Relaxed structures: amorphous Si94Sr6 oxide

A learned potential made each cell by melting and quenching, and DFT then relaxed it at 0 K.

A cell of the glass, with its volume free (O66Si32Sr2), relaxed in r2SCAN+rVV10:
100
Lattice="11.2851 0 0 0 11.2851 0 0 0 11.2851" pbc="T T T"
O 1.702 3.137 0.581
Si 5.657 7.629 0.63
O 10.589 0.349 0.735
O 8.85 7.039 1.02
O 4.3 8.337 1.184
O 4.805 2.198 1.252
O 3.372 5.898 1.265
O 1.682 7.952 1.566
O 6.41 6.851 1.849
Si 3.18 7.39 1.878
O 8.411 10.408 1.92
Si 10.013 10.791 2.013
O 8.169 4.781 2.136
O 10.794 9.37 2.147
Si 7.942 6.396 2.157
Sr 0.454 2.444 2.413
Si 0.599 8.374 2.737
Si 4.593 2.356 2.825
O 5.898 10.81 2.98
O 3.514 3.512 3.242
Si 7.427 10.34 3.223
O 10.312 0.478 3.271
O 9.057 2.52 3.281
O 11.232 7.01 3.306
O 3.915 1.015 3.474
O 6.04 2.653 3.482
Si 8.745 4.106 3.49
O 3.417 7.442 3.461
O 8.455 6.782 3.669
O 10.276 4.6 3.771
O 1.493 4.981 3.895
O 7.193 8.892 3.901
O 1.433 9.042 3.974
Si 4.776 11.085 4.13
Si 0.073 5.708 4.228
O 8.168 11.178 4.349
Si 9.076 1.246 4.422
Si 2.853 4.301 4.482
Si 2.879 8.549 4.526
O 3.881 9.806 4.548
O 7.617 4.376 4.647
Si 8.17 7.95 4.758
Si 6.76 3.006 4.912
O 1.581 0.854 5.031
O 3.861 5.387 5.101
O 9.534 8.714 5.222
O 7.88 1.984 5.403
O 5.466 0.328 5.503
O 10.221 1.284 5.6
O 2.327 3.309 5.652
O 11.192 6.016 5.796
O 2.761 7.693 5.915
Si 0.276 0.541 6.032
O 5.534 2.986 5.983
O 7.52 7.45 6.136
Si 2.236 1.816 6.249
Si 3.692 6.402 6.355
O 0.093 10.251 6.361
Si 5.211 1.496 6.6
Si 10.109 9.27 6.641
O 5.065 7.064 6.801
O 3.628 1.425 6.935
O 0.983 1.438 7.237
Si 10.777 6.321 7.333
Si 6.536 7.241 7.403
O 3.095 5.479 7.532
O 10.606 7.951 7.489
O 9.029 10.164 7.462
O 9.489 5.44 7.733
O 6.121 1.325 7.896
O 6.966 5.926 8.197
O 0.74 5.96 8.301
O 7.649 3.541 8.518
O 6.531 8.472 8.455
Si 8.213 5.034 8.692
Si 2.076 5.162 8.746
O 8.525 1.249 8.897
Si 7.125 2.072 8.931
Si 8.986 10.99 8.885
O 1.887 3.635 9.153
O 10.455 10.789 9.504
O 8.693 7.863 9.834
Si 7.387 8.802 9.801
O 7.825 10.335 9.78
O 2.712 5.977 10.03
O 0.781 1.453 10.102
Sr 1.211 8.151 10.059
O 8.626 5.327 10.231
O 3.458 1.851 10.271
O 6.212 2.151 10.293
Si 1.941 2.534 10.417
Si 0.226 0.04 10.648
O 10.918 6.704 10.736
O 4.52 4.118 10.798
O 5.169 6.574 10.78
Si 9.364 6.7 10.793
O 1.314 10.24 10.935
Si 4.767 2.517 10.954
Si 3.93 5.563 11.052
O 6.552 8.709 11.177
